Relaxed structures from a DFT study of the reaction Ga(CH3)3(g) → Ga(CH3)2* + CH3* (dissociative adsorption; Ga(CH3)2 goes to the N rest atom and CH3 to the Al adatom) at an adatom and the nearest rest atom (bare Al and bare N) on clean AlN(000-1)-2×2 with Al adatoms

They can include metastable forms and reference structures, such as a clean host or a free molecule. Learned potentials proposed many of the starting structures, and made any amorphous part.

A slab (Al51C3GaH27N51), relaxed in r2SCAN+rVV10 with the first 45 atoms held:
133
Lattice="10.7519 0 0 -5.3759 9.3114 0 0 0 27.5" pbc="T T F"
H 0.842 0.057 6
H 2.317 0.795 6
H 7.594 2.252 6
H 6.218 3.161 6
H 7.692 3.899 6
H 2.218 5.356 6
H 0.842 6.265 6
H 2.317 7.003 6
H -3.158 8.459 6
N 1.792 0 6.337
N 7.168 3.104 6.337
N 1.792 6.208 6.337
H 7.168 0 6.707
H -0.896 1.552 6.707
H 4.48 1.552 6.707
H 1.792 3.104 6.707
H -0.896 4.656 6.707
H 4.48 4.656 6.707
H -3.584 6.208 6.707
H -0.896 7.76 6.707
H 4.48 7.76 6.707
Al 1.792 0 8.287
Al 7.168 0 8.287
Al -0.896 1.552 8.287
Al 4.48 1.552 8.287
Al 1.792 3.104 8.287
Al 7.168 3.104 8.287
Al -0.896 4.656 8.287
Al 4.48 4.656 8.287
Al -3.584 6.208 8.287
Al 1.792 6.208 8.287
Al -0.896 7.76 8.287
Al 4.48 7.76 8.287
N 3.584 0 8.875
N 8.96 0 8.875
N 0.896 1.552 8.875
N 6.272 1.552 8.875
N -1.792 3.104 8.875
N 3.584 3.104 8.875
N 0.896 4.656 8.875
N 6.272 4.656 8.875
N -1.792 6.208 8.875
N 3.584 6.208 8.875
N -4.48 7.76 8.875
N 0.896 7.76 8.875
Al 3.581 3.109 10.749
Al 8.96 0 10.759
Al 0.897 1.55 10.752
Al 6.28 1.553 10.758
Al 8.958 3.104 10.768
Al 0.897 4.657 10.768
Al 6.273 4.653 10.753
Al -1.792 6.207 10.759
Al 3.582 6.207 10.768
Al -4.479 7.761 10.768
Al 0.897 7.758 10.752
Al -1.797 9.305 10.758
N 4.481 1.55 11.327
N 1.789 0.011 11.389
N -0.883 1.553 11.378
N 1.788 3.093 11.385
N 7.16 3.112 11.389
N -0.895 4.654 11.361
N 4.491 4.653 11.385
N 1.786 6.218 11.382
N 7.161 6.197 11.378
N -0.884 7.763 11.385
N 4.481 7.758 11.361
N 1.783 9.303 11.385
Al 4.48 1.552 13.172
Al -0.896 4.656 13.239
Al 4.48 7.759 13.239
Al 1.778 0.017 13.276
Al -0.886 1.552 13.264
Al 1.779 3.087 13.273
Al 7.16 3.124 13.276
Al 4.502 4.659 13.273
Al 1.787 6.216 13.267
Al 7.163 6.199 13.264
Al -0.875 7.756 13.273
Al 1.784 9.291 13.272
N 3.598 0.024 13.819
N 8.955 0.008 13.82
N 6.244 1.552 13.819
N 3.598 3.08 13.819
N 8.955 3.096 13.821
N 0.906 4.655 13.821
N -1.796 6.216 13.82
N 3.58 6.199 13.822
N -4.47 7.759 13.822
N 0.886 1.552 14.015
N 6.277 4.664 14.015
N 0.901 7.751 14.014
Al 3.623 0.066 15.655
Al 6.195 1.551 15.655
Al 3.622 3.037 15.655
Al -1.749 3.191 15.686
Al 0.8 4.649 15.686
Al -1.738 6.128 15.685
Al 3.638 6.288 15.686
Al 6.176 7.766 15.686
Al 3.626 9.225 15.685
Al 0.878 1.552 15.998
Al 6.281 4.671 15.998
Al 0.905 7.744 15.998
N -0.896 4.656 16.236
N 4.48 7.76 16.237
N 7.215 0.108 16.404
N 4.48 1.551 16.388
N 7.214 2.995 16.403
N 1.862 3.198 16.403
N 4.363 4.642 16.404
N -1.013 7.773 16.404
N -3.513 9.217 16.403
N 9.706 1.552 16.467
N 1.867 6.078 16.468
N -3.509 6.337 16.467
Al 8.02 1.552 17.313
Al 2.71 4.618 17.312
Al -2.666 7.797 17.313
Ga 4.48 1.551 18.382
H 6.862 0.615 18.813
H 6.864 2.485 18.82
H 2.48 3.148 18.822
H 4.101 4.08 18.816
H -1.278 8.33 18.816
H -2.898 9.265 18.818
C 6.387 1.549 19.154
C 3.529 3.202 19.156
C -1.85 9.21 19.153
H 6.448 1.544 20.244
H 3.502 3.254 20.246
H -1.879 9.157 20.244

A slab (Al51C3GaH27N51), relaxed in r2SCAN+rVV10 with the first 45 atoms held:
133
Lattice="10.7519 0 0 -5.3759 9.3114 0 0 0 27.5" pbc="T T F"
H 0.842 0.057 6
H 2.317 0.795 6
H 7.594 2.252 6
H 6.218 3.161 6
H 7.692 3.899 6
H 2.218 5.356 6
H 0.842 6.265 6
H 2.317 7.003 6
H -3.158 8.459 6
N 1.792 0 6.337
N 7.168 3.104 6.337
N 1.792 6.208 6.337
H 7.168 0 6.707
H -0.896 1.552 6.707
H 4.48 1.552 6.707
H 1.792 3.104 6.707
H -0.896 4.656 6.707
H 4.48 4.656 6.707
H -3.584 6.208 6.707
H -0.896 7.76 6.707
H 4.48 7.76 6.707
Al 1.792 0 8.287
Al 7.168 0 8.287
Al -0.896 1.552 8.287
Al 4.48 1.552 8.287
Al 1.792 3.104 8.287
Al 7.168 3.104 8.287
Al -0.896 4.656 8.287
Al 4.48 4.656 8.287
Al -3.584 6.208 8.287
Al 1.792 6.208 8.287
Al -0.896 7.76 8.287
Al 4.48 7.76 8.287
N 3.584 0 8.875
N 8.96 0 8.875
N 0.896 1.552 8.875
N 6.272 1.552 8.875
N -1.792 3.104 8.875
N 3.584 3.104 8.875
N 0.896 4.656 8.875
N 6.272 4.656 8.875
N -1.792 6.208 8.875
N 3.584 6.208 8.875
N -4.48 7.76 8.875
N 0.896 7.76 8.875
Al 6.272 4.654 10.749
Al 3.581 0.001 10.767
Al 0.899 1.55 10.752
Al 6.271 1.552 10.766
Al 3.583 3.104 10.755
Al 8.959 3.101 10.762
Al 0.902 4.657 10.771
Al -1.791 6.21 10.753
Al 3.581 6.207 10.764
Al -4.481 7.762 10.766
Al 0.899 7.758 10.752
Al 3.583 9.309 10.758
N -0.896 4.654 11.345
N 1.785 0.009 11.385
N -0.882 1.55 11.378
N 4.477 1.556 11.365
N 1.79 3.09 11.386
N 7.162 3.113 11.377
N 4.491 4.657 11.382
N 1.791 6.221 11.39
N 7.161 6.198 11.373
N -0.882 7.763 11.379
N 4.477 7.753 11.365
N 1.784 9.302 11.381
Al 4.472 1.565 13.241
Al -0.895 4.656 13.213
Al 4.472 7.746 13.241
Al 1.781 0.016 13.271
Al -0.877 1.544 13.264
Al 1.79 3.09 13.277
Al 7.166 3.107 13.255
Al 4.487 4.656 13.264
Al 1.79 6.222 13.28
Al 7.166 6.205 13.251
Al -0.877 7.767 13.264
Al 1.781 9.296 13.268
N 3.579 0.001 13.822
N 8.955 -0.001 13.82
N 6.273 1.553 13.813
N 8.96 3.096 13.803
N 0.897 4.656 13.79
N -1.792 6.215 13.802
N -4.479 7.758 13.812
N 3.586 3.125 13.863
N 3.586 6.186 13.865
N 0.894 1.549 14.02
N 6.275 4.655 13.988
N 0.894 7.762 14.021
Al 0.803 4.655 15.637
Al 3.632 0.103 15.679
Al 6.15 1.552 15.664
Al 3.602 3.032 15.741
Al -1.72 3.194 15.657
Al -1.721 6.117 15.656
Al 3.602 6.279 15.742
Al 6.151 7.758 15.662
Al 3.632 9.208 15.678
Al 6.345 4.655 15.904
Al 0.895 1.564 16.011
Al 0.894 7.746 16.013
N -0.885 4.656 16.221
N 4.472 1.563 16.255
N 4.472 7.748 16.254
N 7.22 0.113 16.429
N 9.725 1.549 16.429
N 7.235 3.005 16.397
N 1.829 3.221 16.42
N 1.83 6.09 16.424
N -3.517 6.306 16.395
N -1.027 7.762 16.43
N -3.532 9.198 16.429
N 4.401 4.657 16.592
Al 8.054 1.56 17.237
Al -2.699 7.75 17.237
Al 2.471 4.653 17.469
Ga 5.016 4.667 18.511
H 5.208 2.127 18.631
H 5.238 7.207 18.602
C 5.515 2.939 19.292
C 5.541 6.398 19.27
H 6.603 2.942 19.418
C 2.548 4.609 19.439
H 6.63 6.38 19.387
H 1.461 4.754 19.555
H 2.771 3.644 19.895
H 2.997 5.408 20.03
H 5.07 2.81 20.281
H 5.108 6.546 20.262
